Relaxed structures from a DFT study of these cases:
- Al on Zn's site with added H near the interface of amorphous Al2O3 on amorphous InGaZn4O7
- Al on Zn's site near the interface of amorphous Al2O3 on amorphous InGaZn4O7

They can include metastable forms and reference structures, such as a clean host or a free molecule. Learned potentials proposed many of the starting structures, and made any amorphous part.

A periodic cell (Al53Ga11HIn11O155Zn43), relaxed in HSE06:
274
Lattice="11 0 0 0 11 0 0 0 25.5228" pbc="T T T"
Al 3.625 1.347 0.026
Zn 3.569 4.392 0.041
Zn 0.562 1.351 0.171
O 5.519 3.892 0.171
O 8.559 7.755 0.164
Al 10.695 4.587 0.326
Zn 2.232 6.983 0.365
Zn 10.514 7.905 0.424
Zn 5.091 8.63 0.364
Ga 6.643 0.497 0.502
O 7.004 9.728 0.56
In 7.572 5.82 0.671
O 3.204 8.85 0.76
Zn 8.606 2.305 1.407
O 2.992 5.617 1.415
O 6.003 7.198 1.418
O 3.951 1.857 1.684
O 10.427 1.564 1.8
O 6.863 1.366 2.099
O 7.758 3.984 2.059
O 10.871 4.476 2.106
O 0.869 7.602 2.08
In 7.738 8.448 2.1
In 5.705 3.196 2.277
Zn 4.454 6.519 2.384
O 8.649 6.582 2.542
Zn 1.362 5.697 2.565
Zn 2.363 8.906 2.592
Zn 10.688 10.897 2.751
O 9.529 9.35 2.919
Ga 3.048 0.968 3.046
O 1.664 10.691 3.005
Zn 0.319 2.793 3.152
O 4.831 4.861 3.309
Zn 10.477 7.685 3.518
In 8.921 4.821 3.64
O 3.782 7.925 3.607
O 6.951 9.597 3.608
O 4.386 0.022 3.848
O 2.166 2.45 3.785
Zn 6.292 0.659 3.86
O 5.562 2.542 4.362
O 1.94 5.477 4.44
Zn 5.287 8.948 4.419
Ga 8.625 10.011 4.57
O 10.25 0.161 4.742
O 10.189 3.396 4.679
In 3.393 3.861 4.678
Zn 5.745 5.688 4.818
O 0.893 8.379 4.846
O 9.943 6.306 5.004
Zn 2.585 7.328 5.06
Zn 1.005 10.324 5.091
O 7.664 0.428 5.346
O 7.569 5.012 5.283
O 6.316 7.359 5.51
Zn 4.228 0.451 5.748
In 0.364 4.835 5.732
O 8.892 8.628 5.757
Zn 9.375 1.528 5.932
Ga 8.088 6.861 5.885
O 4.644 4.629 6.089
O 2.36 0.181 6.152
In 6.425 3.208 6.208
O 5.119 9.748 6.181
O 1.796 3.581 6.623
In 10.708 7.939 6.575
O 3.207 7.753 6.832
Zn 6.62 10.857 6.92
O 5.321 1.472 7.027
Zn 1.475 1.641 6.969
O 8.139 2.42 7.182
Zn 5.243 8.121 7.174
O 0.524 6.166 7.404
O 0.708 9.409 7.543
Zn 2.703 9.609 7.455
O 10.656 1.444 7.562
O 8.698 6.912 7.701
Zn 4.705 5.156 7.968
O 6.266 4.073 8.21
Zn 2.283 6.799 8.222
Zn 9.69 2.837 8.538
Ga 2.018 3.784 8.508
O 5.629 6.81 8.501
O 6.769 9.8 8.508
Zn 4.232 1.207 8.629
Zn 10.994 10.817 8.621
O 2.46 2.007 8.734
Zn 7.345 5.628 8.835
Zn 6.964 2.397 8.88
O 3.804 10.305 8.908
O 3.099 5.147 9.015
Zn 10.302 5.692 8.973
In 8.243 8.521 9.055
O 8.829 4.456 9.349
O 0.444 3.981 9.421
O 9.477 10.069 9.688
O 2.412 7.673 9.893
O 5.65 1.469 10.017
O 8.598 2.024 10.105
Zn 5.675 10.321 10.145
O 1.114 10.898 10.242
O 10.525 7.057 10.316
O 7.559 7.095 10.381
Zn 5.536 7.304 10.369
In 2.839 9.582 10.664
Ga 8.541 0.328 10.784
In 2.067 1.636 10.882
O 3.523 3.152 10.955
Ga 8.457 3.665 11.122
Ga 1.156 7.2 11.114
Zn 3.497 5.081 11.203
O 4.771 8.866 11.231
Zn 10.744 9.828 11.342
Ga 5.255 2.633 11.444
O 6.656 3.89 11.357
Zn 0.425 4.371 11.384
O 7.15 10.414 11.422
Zn 8.999 6.925 11.689
O 3.45 0.295 11.768
O 9.619 4.917 11.87
O 4.961 6.171 11.897
O 0.652 2.589 12.113
O 1.758 5.71 12.115
O 1.212 8.772 12.057
O 9.744 0.274 12.174
H 4.671 3.879 12.704
O 9.405 8.571 12.696
Zn 6.402 5.222 12.814
Zn 4.779 7.868 12.95
Ga 10.182 1.812 13.039
O 8.512 2.616 12.953
Zn 7.802 9.622 13.041
O 5.576 1.669 13.246
Al 4.088 0.546 13.353
O 7.962 6.178 13.653
Zn 0.049 8.557 13.712
Zn 9.669 5.288 13.812
O 3.086 7.531 13.914
O 3.159 1.851 13.969
Ga 7.146 2.351 14.149
Zn 1.474 2.786 14.12
Al 2.103 6.05 14.06
O 6.365 8.387 14.099
Al 4.321 3.22 14.164
O 2.867 4.415 14.305
O 0.342 6.688 14.305
O 4.221 10.061 14.352
O 0.145 1.298 14.458
O 10.72 3.899 14.464
O 6.184 3.987 14.485
O 7.242 10.698 14.631
O 1.269 9.671 14.819
Al 7.609 7.368 14.939
Al 2.882 8.945 14.941
Al 5.806 9.809 15.257
Al 0.382 0.022 15.562
O 7.844 1.901 15.823
O 9.06 7.867 15.828
Al 8.152 0.188 16.029
O 4.373 3.005 15.982
O 9.74 10.441 15.993
Al 6.085 4.905 16.062
O 4.445 5.544 16.113
O 1.964 5.997 16.062
Al 0.336 6.711 16.106
Al 10.832 3.835 16.178
Al 3.013 4.352 16.214
O 6.817 6.498 16.217
O 1.526 3.243 16.317
O 5.337 0.171 16.576
O 3.219 8.444 16.582
O 10.227 5.483 16.707
O 6.376 8.947 16.711
O 7.505 4.245 16.99
Al 9.774 8.963 16.968
O 0.951 0.537 17.06
Al 4.818 1.76 17.126
O 0.39 8.216 17.068
O 9.878 2.946 17.285
Al 3.527 6.428 17.428
Al 7.997 2.589 17.525
Al 1.631 1.991 17.584
Al 8.684 5.392 17.636
O 7.746 0.016 17.762
Al 6.444 7.494 17.798
Al 1.984 8.664 17.833
O 3.295 1.532 18.003
O 3.126 4.663 17.995
Al 6.097 10.258 17.991
O 6.145 2.441 18.142
O 5.04 6.59 18.448
O 7.805 6.611 18.572
O 2.438 7.185 18.619
O 9.512 9.432 18.669
O 2.257 10.031 18.865
O 1.1 2.926 18.977
O 8.793 1.911 19.083
Al 10.211 3.077 19.144
O 6.004 8.838 19.091
Al 8.954 0.143 19.241
O 9.196 4.589 19.18
O 5.13 0.17 19.335
Al 3.362 0.335 19.293
Al 2.526 4.166 19.555
Al 5.745 3.107 19.712
O 3.965 3.088 20.147
O 6.455 4.7 20.054
O 1.138 5.301 20.07
Al 5.194 5.937 20.077
Al 10.019 8.513 20.073
Al 8.165 5.647 20.187
O 0.746 8.413 20.158
O 10.691 0.263 20.264
Al 2.034 6.96 20.33
Al 1.195 10.147 20.434
O 9.333 7.012 20.481
O 3.58 5.566 20.64
Al 5.063 8.635 20.574
O 7.787 10.807 20.565
O 2.462 0.414 20.81
Al 6.143 0.344 20.885
O 10.527 3.03 20.974
O 3.335 8.321 20.974
O 5.961 2.078 21.136
O 5.874 7.15 21.19
Al 0.552 4.385 21.428
Al 10.766 1.426 21.682
O 9.543 9.197 21.654
O 5.311 9.984 21.654
Al 4.332 2.614 21.863
O 2.166 3.789 22.03
O 8.36 5.569 22.041
O 1.844 6.643 22.134
Al 9.037 7.311 22.201
Al 8.43 10.49 22.234
O 0.953 10.089 22.37
O 9.255 1.128 22.537
Al 3.285 5.329 22.506
Al 2.366 0.323 22.595
Al 2.993 8.059 22.743
O 3.993 1.139 22.768
O 4.725 4.075 22.826
O 1.092 1.624 22.933
O 6.849 0.328 22.973
O 10.77 4.845 22.959
O 7.637 7.949 23.004
Al 5.987 7.212 23.083
O 4.225 6.816 23.154
Al 8.95 4.599 23.35
O 10.445 7.503 23.278
O 7.56 3.384 23.402
Al 10.626 9.314 23.376
Al 5.077 10.555 23.382
Al 7.909 1.664 23.544
O 3.268 9.842 23.472
Al 0.826 6.362 23.65
Al 1.662 3.272 23.758
O 8.972 9.949 23.899
Al 6.048 4.221 24.014
O 2.284 5.091 24.081
O 5.755 8.863 24.082
O 6.549 5.881 24.216
O 1.949 7.869 24.209
Al 7.704 8.891 24.552
O 3.031 2.738 24.746
Al 2.124 9.571 24.988
O 5.053 0.407 25.073
O 0.402 3.174 25.075
O 9.077 4.74 25.128
O 0.306 9.535 25.083
O 8.01 1.471 25.264
O 0.347 6.155 25.412
O 2.177 0.327 25.46

A periodic cell (Al52Ga11HIn11O155Zn44, charge +1), relaxed in r2SCAN:
274
Lattice="11 0 0 0 11 0 0 0 25.5228" pbc="T T T"
O 2.18 0.315 0.002
Al 3.62 1.349 0.041
Zn 3.567 4.39 0.048
Zn 0.549 1.314 0.198
O 5.527 3.91 0.184
O 8.553 7.737 0.181
Al 10.684 4.567 0.358
Zn 2.248 6.954 0.401
Zn 10.512 7.884 0.406
Zn 5.084 8.62 0.394
Ga 6.647 0.494 0.501
O 7.003 9.723 0.603
In 7.545 5.792 0.658
O 3.207 8.832 0.804
Zn 8.616 2.312 1.417
O 6.016 7.178 1.442
O 3.01 5.582 1.467
O 3.957 1.897 1.693
O 10.419 1.552 1.828
O 6.865 1.373 2.108
O 7.74 3.977 2.084
O 10.856 4.466 2.149
O 0.89 7.576 2.073
In 7.748 8.43 2.132
In 5.679 3.188 2.296
Zn 4.487 6.484 2.413
Zn 1.373 5.67 2.606
O 8.714 6.585 2.579
Zn 2.36 8.884 2.645
Zn 10.711 10.888 2.777
Ga 3.069 0.966 3.034
O 9.545 9.345 2.981
O 1.684 10.7 3.014
Zn 0.352 2.765 3.164
O 4.899 4.866 3.415
Zn 10.498 7.655 3.474
In 8.961 4.801 3.632
O 3.82 7.892 3.62
O 6.979 9.528 3.703
O 4.43 10.946 3.744
Zn 6.361 0.542 3.782
O 2.186 2.439 3.819
O 5.424 2.432 4.438
Zn 5.21 9.02 4.419
O 1.923 5.457 4.491
Ga 8.696 10.005 4.632
O 10.197 3.339 4.677
O 1.026 8.445 4.738
O 10.335 0.152 4.782
In 3.408 3.867 4.753
Zn 5.81 5.736 4.909
O 9.951 6.394 5.062
Zn 2.638 7.271 5.073
Zn 1.153 10.416 5.101
O 7.703 0.464 5.293
O 7.636 4.936 5.342
Zn 4.413 0.702 5.593
O 6.454 7.368 5.618
In 0.313 4.822 5.837
Zn 9.47 1.582 5.87
Ga 8.232 6.925 5.946
O 8.991 8.728 5.956
O 2.564 0.338 6.096
In 6.498 3.199 6.165
O 4.739 4.594 6.18
O 5.088 9.861 6.185
In 10.931 8.076 6.495
O 1.881 3.623 6.674
O 3.396 7.764 6.771
H 8.93 4.441 6.902
Zn 6.691 10.902 6.895
Zn 1.588 1.69 6.953
O 5.409 1.543 7.11
O 8.143 2.276 7.202
Zn 5.437 8.214 7.202
Zn 3.032 9.684 7.272
O 9.779 4.442 7.375
O 0.78 6.353 7.364
O 0.989 9.541 7.433
O 10.787 1.417 7.51
O 8.68 6.891 7.827
Zn 4.784 5.091 8.044
Zn 2.527 6.883 8.216
O 6.532 4.201 8.3
O 6.766 9.669 8.391
Zn 9.85 2.788 8.475
Ga 1.981 3.873 8.538
Zn 4.206 1.215 8.588
O 5.514 6.842 8.559
Zn 0.186 10.826 8.582
Zn 10.387 5.852 8.724
Zn 6.967 2.365 8.797
O 2.536 2.146 8.916
Zn 7.274 5.858 8.857
O 3.902 10.326 8.932
O 3.173 5.117 9.135
In 8.367 8.604 9.117
O 0.36 4.076 9.408
O 9.572 10.217 9.607
O 5.69 1.449 9.946
O 2.452 7.701 9.907
O 8.652 2.248 10.047
Zn 5.716 10.274 10.048
O 10.443 7.058 10.24
O 1.198 10.97 10.249
O 7.529 7.131 10.384
Zn 5.466 7.341 10.408
Ga 8.637 0.461 10.715
In 2.871 9.625 10.676
In 2.118 1.712 10.998
Ga 1.095 7.254 11.03
Zn 3.452 5.126 11.226
Zn 0.359 4.412 11.348
O 4.808 8.918 11.288
O 7.25 10.456 11.264
Ga 5.332 2.449 11.433
Ga 8.308 3.486 11.425
O 6.543 3.88 11.398
Zn 10.8 10.007 11.379
O 3.662 3.202 11.535
O 9.472 4.863 11.665
Zn 8.956 6.991 11.709
O 3.471 0.338 11.831
O 4.926 6.173 11.939
O 1.667 5.753 12.033
O 1.178 8.809 12.006
O 9.84 0.517 12.078
O 0.713 2.701 12.177
O 9.388 8.713 12.58
Zn 6.41 5.326 12.807
O 8.398 2.503 13.004
Zn 4.726 7.877 13.002
Zn 7.724 9.658 12.973
O 5.59 1.601 13.158
Ga 10.206 1.983 13.17
Al 4.08 0.51 13.448
O 8.008 6.252 13.544
Zn -0.001 8.602 13.648
Zn 9.663 5.292 13.715
O 2.983 7.521 13.852
Al 1.96 6.064 13.992
Zn 1.582 2.681 14.148
Zn 4.284 3.256 14.104
O 0.153 6.672 14.139
O 6.377 8.358 14.072
Ga 7.016 2.359 14.213
O 2.708 4.425 14.203
O 3.179 1.641 14.345
O 6.174 4.069 14.34
O 4.217 9.953 14.344
O 0.222 1.218 14.42
O 10.453 3.714 14.35
O 7.204 10.688 14.588
O 1.223 9.598 14.829
Al 7.588 7.32 14.942
Al 2.842 8.883 14.951
Al 5.797 9.772 15.249
Al 0.36 10.972 15.568
O 7.769 1.883 15.822
O 9.099 7.797 15.799
O 1.717 5.992 15.9
Al 8.113 0.174 16.006
O 4.301 5.706 15.994
Al 0.088 6.739 15.988
O 9.695 10.405 15.954
Al 10.72 3.772 16.084
Al 2.891 4.482 16.124
Al 5.865 4.789 16.067
O 1.456 3.253 16.228
O 4.593 3.254 16.161
O 6.788 6.391 16.18
O 10.06 5.407 16.541
O 5.325 0.16 16.55
O 3.173 8.378 16.595
O 6.412 8.911 16.683
O 7.365 4.169 16.995
Al 9.722 8.953 16.978
O 0.885 0.528 17.068
Al 4.827 1.787 17.114
O 0.321 8.179 17.063
O 9.826 2.875 17.239
Al 3.536 6.499 17.433
Al 1.603 1.996 17.514
Al 8.552 5.348 17.549
Al 7.937 2.545 17.557
O 7.727 0.006 17.747
Al 6.426 7.455 17.778
Al 1.906 8.63 17.843
O 3.27 1.531 17.93
O 3.017 4.746 17.905
Al 6.071 10.246 17.985
O 6.152 2.332 18.219
O 5.053 6.51 18.422
O 7.797 6.608 18.54
O 2.436 7.191 18.644
O 9.468 9.421 18.672
O 2.211 10.027 18.834
O 1.084 2.941 18.907
O 8.778 1.902 19.107
Al 10.197 3.068 19.105
O 9.172 4.574 19.099
O 5.937 8.802 19.054
Al 3.315 0.339 19.248
O 5.078 0.129 19.328
Al 8.933 0.137 19.254
Al 2.492 4.184 19.469
Al 5.731 3.098 19.733
O 3.929 3.114 20.091
O 6.463 4.689 20.064
O 1.132 5.286 20.082
Al 5.197 5.926 20.09
O 0.723 8.399 20.139
Al 9.995 8.5 20.071
Al 8.183 5.62 20.16
O 10.666 0.243 20.263
Al 2.024 6.953 20.35
Al 1.178 10.134 20.424
O 9.319 6.995 20.473
O 3.57 5.583 20.638
Al 5.025 8.643 20.573
O 7.742 10.793 20.564
O 2.437 0.42 20.79
Al 6.092 0.345 20.872
O 10.536 3.019 20.943
O 3.298 8.338 20.991
O 5.883 2.067 21.156
O 5.856 7.162 21.187
Al 0.574 4.347 21.436
Al 10.738 1.418 21.675
O 9.523 9.183 21.656
O 5.291 9.979 21.669
Al 4.221 2.635 21.849
O 8.38 5.537 22.035
O 2.199 3.743 22.053
O 1.83 6.634 22.154
Al 9.027 7.288 22.203
Al 8.393 10.471 22.238
O 0.951 10.055 22.361
O 9.226 1.117 22.525
Al 3.288 5.333 22.517
Al 2.344 0.309 22.587
O 3.95 1.142 22.775
O 4.712 4.082 22.814
Al 2.968 8.067 22.767
O 1.058 1.605 22.946
O 6.83 0.316 23.006
O 10.793 4.792 22.979
O 7.629 7.939 23.01
Al 5.973 7.218 23.087
O 4.211 6.827 23.165
O 10.435 7.484 23.293
O 7.548 3.372 23.403
Al 8.957 4.567 23.352
Al 10.613 9.306 23.379
Al 5.063 10.56 23.396
O 3.253 9.839 23.504
Al 7.896 1.653 23.554
Al 0.825 6.346 23.674
Al 1.642 3.256 23.785
O 8.96 9.939 23.909
Al 6.035 4.212 24
O 2.281 5.084 24.098
O 5.754 8.862 24.112
O 6.538 5.875 24.204
O 1.942 7.852 24.252
Al 7.694 8.881 24.568
O 3.032 2.737 24.754
Al 2.124 9.561 25.032
O 5.047 0.41 25.091
O 0.402 3.149 25.124
O 9.071 4.712 25.141
O 0.296 9.537 25.095
O 8.023 1.469 25.281
O 0.342 6.13 25.436

A periodic cell (Al52Ga11HIn11O155Zn44, charge +1), relaxed in r2SCAN:
274
Lattice="11 0 0 0 11 0 0 0 25.5228" pbc="T T T"
Al 3.613 1.343 0.008
Zn 0.523 1.314 0.051
O 5.46 3.85 0.149
Zn 3.537 4.381 0.059
O 8.576 7.802 0.233
Al 10.682 4.62 0.282
Zn 2.324 6.904 0.269
Zn 5.095 8.651 0.405
Ga 6.649 0.526 0.47
Zn 10.546 7.924 0.472
O 7.003 9.755 0.629
In 7.579 5.885 0.674
O 3.2 8.815 0.774
Zn 8.617 2.36 1.349
O 2.982 5.609 1.463
O 6.018 7.263 1.519
O 10.412 1.551 1.699
O 3.963 1.808 1.675
O 7.72 4.026 1.97
O 6.879 1.388 2.083
O 10.843 4.516 2.053
O 0.817 7.633 2.149
In 5.668 3.191 2.228
In 7.758 8.533 2.202
Zn 4.477 6.481 2.421
Zn 1.309 5.744 2.576
O 8.654 6.639 2.634
Zn 2.387 8.859 2.601
Zn 10.691 10.916 2.677
Ga 3.045 0.929 3.018
Zn 0.376 2.795 2.964
O 9.524 9.416 3.047
O 1.645 10.649 2.985
O 4.84 4.819 3.346
In 8.906 4.788 3.586
Zn 10.45 7.711 3.58
Zn 6.132 0.553 3.677
O 2.133 2.398 3.738
O 3.791 7.862 3.66
O 7.017 9.767 3.804
O 4.286 10.806 3.795
O 5.287 2.31 4.25
Zn 5.308 8.846 4.434
O 10.263 3.363 4.454
O 1.822 5.471 4.487
O 10.358 0.3 4.711
In 3.285 3.862 4.656
Ga 8.717 10.275 4.708
Zn 5.886 5.533 4.851
O 0.909 8.395 4.923
Zn 1.084 10.358 4.988
O 7.506 4.436 5.137
O 9.786 6.387 5.12
Zn 2.578 7.27 5.109
O 6.465 7.237 5.466
Zn 4.252 0.304 5.703
O 7.858 0.79 5.661
Zn 9.686 1.843 5.813
In 0.218 4.756 5.831
Ga 8.216 7.195 5.937
In 6.284 2.932 5.994
O 8.976 8.917 5.954
O 4.634 4.511 6.064
O 2.391 0.123 6.212
O 5.27 9.678 6.172
O 1.8 3.514 6.633
H 8.753 4.156 6.605
In 10.807 7.977 6.685
O 9.582 3.734 6.906
O 3.312 7.717 6.854
O 5.354 1.33 7.013
Zn 6.739 10.773 6.964
Zn 1.516 1.582 7.051
Zn 5.346 8.135 7.305
O 0.621 6.155 7.454
Zn 2.724 9.532 7.505
O 10.669 1.422 7.617
O 8.769 6.977 7.747
O 0.802 9.337 7.79
O 6.524 3.944 7.909
Zn 4.826 5.008 7.91
Zn 2.402 6.748 8.249
Ga 2.041 3.809 8.48
O 5.677 6.662 8.507
O 6.77 9.571 8.479
Zn 4.228 1.117 8.582
Zn 9.924 2.914 8.71
Zn 0.047 10.838 8.687
Zn 7.415 5.693 8.797
O 2.564 2.072 8.87
O 3.876 10.233 8.918
Zn 10.306 5.719 8.962
Zn 6.89 2.62 9.139
O 3.246 5.053 9.057
In 8.411 8.537 9.23
O 0.493 4.016 9.46
O 8.797 4.53 9.455
O 9.521 10.184 9.754
O 2.46 7.637 9.914
O 5.636 1.407 9.96
O 8.573 2.076 10.02
Zn 5.723 10.207 10.106
O 10.443 7.157 10.26
O 1.195 10.971 10.291
Zn 5.55 7.251 10.383
O 7.546 7.103 10.451
In 2.866 9.587 10.708
Ga 8.564 0.423 10.846
In 2.147 1.698 10.996
Ga 1.091 7.267 11.057
Ga 8.448 3.727 11.179
Zn 3.472 5.127 11.194
O 4.796 8.818 11.243
O 6.577 3.846 11.256
Zn 0.453 4.412 11.436
O 7.167 10.441 11.391
Ga 5.339 2.429 11.463
O 3.669 3.199 11.506
Zn 10.802 10.022 11.459
O 3.529 0.321 11.811
Zn 8.995 6.952 11.769
O 9.653 4.961 11.896
O 4.96 6.123 11.927
O 1.208 8.817 12.039
O 1.728 5.781 12.057
O 9.79 0.481 12.193
O 0.731 2.667 12.182
O 9.413 8.675 12.648
Zn 6.468 5.287 12.76
O 8.432 2.656 12.863
Zn 4.759 7.83 12.983
Zn 7.747 9.595 13.031
O 5.629 1.618 13.165
Ga 10.184 2.025 13.173
Al 4.117 0.514 13.438
O 7.995 6.231 13.601
Zn 0.021 8.585 13.701
Zn 9.675 5.308 13.845
O 3.029 7.527 13.87
Al 2.018 6.072 14.026
Ga 7.111 2.423 14.128
Zn 4.304 3.257 14.101
O 6.355 8.333 14.099
Zn 1.581 2.676 14.164
O 2.72 4.421 14.231
O 0.225 6.67 14.223
O 3.192 1.649 14.303
O 6.184 4.076 14.318
O 4.237 9.972 14.339
O 0.213 1.239 14.425
O 10.484 3.704 14.402
O 7.213 10.655 14.605
O 1.253 9.618 14.833
Al 2.871 8.908 14.944
Al 7.575 7.316 14.969
Al 5.8 9.768 15.261
Al 0.378 10.989 15.562
O 7.819 1.901 15.756
O 9.064 7.812 15.828
O 9.719 10.411 15.948
Al 8.144 0.19 15.973
O 4.344 5.695 16.005
O 1.821 6.012 15.979
Al 10.748 3.758 16.12
Al 5.896 4.784 16.057
Al 0.185 6.715 16.057
O 4.595 3.248 16.152
Al 2.951 4.447 16.151
O 6.816 6.38 16.227
O 1.486 3.255 16.26
O 5.326 0.163 16.555
O 10.103 5.411 16.576
O 3.198 8.412 16.592
O 6.401 8.913 16.7
O 7.396 4.155 16.975
Al 9.731 8.96 16.969
O 0.905 0.528 17.07
Al 4.832 1.785 17.108
O 0.337 8.195 17.069
O 9.845 2.852 17.257
Al 3.518 6.501 17.41
Al 1.609 1.995 17.539
Al 7.954 2.528 17.536
Al 8.544 5.373 17.536
O 7.742 0.051 17.721
Al 6.425 7.469 17.797
Al 1.93 8.662 17.829
O 3.282 1.542 17.943
O 3.067 4.732 17.932
Al 6.091 10.261 17.982
O 6.159 2.34 18.202
O 5.029 6.564 18.437
O 7.789 6.614 18.562
O 2.421 7.203 18.622
O 9.47 9.438 18.665
O 2.224 10.043 18.842
O 1.087 2.943 18.931
O 8.77 1.919 19.121
Al 10.189 3.082 19.112
O 9.171 4.589 19.091
O 5.986 8.83 19.075
Al 8.94 0.155 19.243
O 5.091 0.142 19.331
Al 3.331 0.351 19.257
Al 2.503 4.189 19.486
Al 5.739 3.105 19.716
O 6.452 4.699 20.047
O 3.938 3.11 20.11
O 1.131 5.308 20.058
Al 8.18 5.637 20.147
Al 5.191 5.939 20.085
O 0.724 8.421 20.146
Al 9.997 8.513 20.062
O 10.674 0.264 20.261
Al 2.018 6.971 20.326
Al 1.181 10.153 20.421
O 9.343 6.997 20.47
O 3.568 5.587 20.639
Al 5.042 8.649 20.566
O 7.751 10.809 20.553
O 2.445 0.43 20.797
Al 6.105 0.351 20.868
O 10.522 3.049 20.952
O 3.309 8.347 20.966
O 5.912 2.08 21.149
O 5.857 7.167 21.199
Al 0.553 4.393 21.417
O 9.503 9.197 21.645
Al 10.738 1.444 21.665
O 5.3 9.985 21.665
Al 4.271 2.638 21.849
O 2.163 3.788 22.05
O 8.332 5.573 22.021
O 1.827 6.655 22.134
Al 9.014 7.316 22.189
Al 8.398 10.498 22.228
O 0.947 10.072 22.368
O 9.225 1.143 22.513
Al 3.28 5.352 22.507
Al 2.349 0.323 22.587
Al 2.969 8.09 22.733
O 3.956 1.163 22.781
O 4.704 4.099 22.815
O 1.056 1.616 22.945
O 10.767 4.863 22.948
O 6.829 0.337 22.983
O 7.633 7.933 23.049
Al 5.968 7.234 23.102
O 4.203 6.852 23.166
Al 8.939 4.609 23.324
O 10.419 7.518 23.278
O 7.535 3.41 23.393
Al 10.606 9.325 23.382
Al 5.069 10.564 23.385
Al 7.881 1.69 23.515
O 3.265 9.849 23.481
Al 0.796 6.391 23.637
Al 1.637 3.279 23.758
O 8.955 9.966 23.903
Al 6.02 4.235 24.013
O 2.283 5.118 24.1
O 5.765 8.884 24.125
O 1.926 7.89 24.208
O 6.494 5.903 24.265
Al 7.708 8.902 24.586
O 2.986 2.741 24.765
O 0.36 3.183 25.049
Al 2.118 9.567 25.006
O 5.05 0.411 25.069
O 9.066 4.799 25.096
O 0.29 9.56 25.099
O 8.013 1.496 25.238
O 0.362 6.19 25.416
O 2.173 0.316 25.47
